Relaxed crystal structures

TlFe2F7 (Ima2), relaxed in r2SCAN+U:
{"group": "Ima2", "cell": {"a": 20.436, "b": 5.318, "c": 5.348}, "sites": [["Tl", "4a", 0, 0, 0.51], ["Fe", "8c", 0.1575, 0.0009, -0.0368], ["F", "8c", 0.0661, 0.0527, -0.0257], ["F", "4b", 0.25, 0.9258, -0.0522], ["F", "8c", 0.1705, 0.1981, 0.2635], ["F", "8c", 0.1437, 0.8045, 0.6592]]}

CsFeF4 (P4/mmm), relaxed in HSE06:
{"group": "P4/mmm", "cell": {"a": 3.941, "c": 6.665}, "sites": [["Cs", "1d", 0.5, 0.5, 0.5], ["Fe", "1a", 0, 0, 0], ["F", "2f", 0, 0.5, 0], ["F", "2g", 0, 0, 0.282]]}

CsFe2F7 (Amm2), relaxed in r2SCAN+U:
{"group": "Amm2", "cell": {"a": 10.449, "b": 7.704, "c": 7.715}, "sites": [["Cs", "2a", 0, 0, 0], ["Cs", "2a", 0, 0, 0.4923], ["Fe", "8f", 0.3158, 0.2502, 0.2479], ["F", "8f", 0.1357, 0.2605, 0.246], ["F", "4e", 0.5, 0.2342, 0.2503], ["F", "4c", 0.3037, 0, 0.2876], ["F", "4c", 0.3257, 0, 0.7087], ["F", "8f", 0.3146, 0.2896, 0.4979]]}

CsFe2F7 (Cmmm), relaxed in r2SCAN+U:
{"group": "Cmmm", "cell": {"a": 7.7, "b": 20.69, "c": 3.9}, "sites": [["Cs", "4j", 0, 0.2639, 0.5], ["Fe", "8p", 0.2477, 0.0917, 0], ["F", "4g", 0.2946, 0, 0], ["F", "8p", 0.2147, 0.1816, 0], ["F", "8q", 0.2524, 0.0923, 0.5], ["F", "4i", 0, 0.0748, 0], ["F", "4i", 0, 0.3915, 0]]}

CsFe2F7 (Immm), relaxed in r2SCAN+U:
{"group": "Immm", "cell": {"a": 7.763, "b": 21.632, "c": 3.915}, "sites": [["Cs", "4g", 0, 0.2829, 0], ["Fe", "8n", 0.2472, 0.0883, 0], ["F", "4e", 0.2809, 0, 0], ["F", "8n", 0.23, 0.1751, 0], ["F", "8n", 0.2465, 0.4115, 0], ["F", "4g", 0, 0.0768, 0], ["F", "4h", 0, 0.4006, 0.5]]}
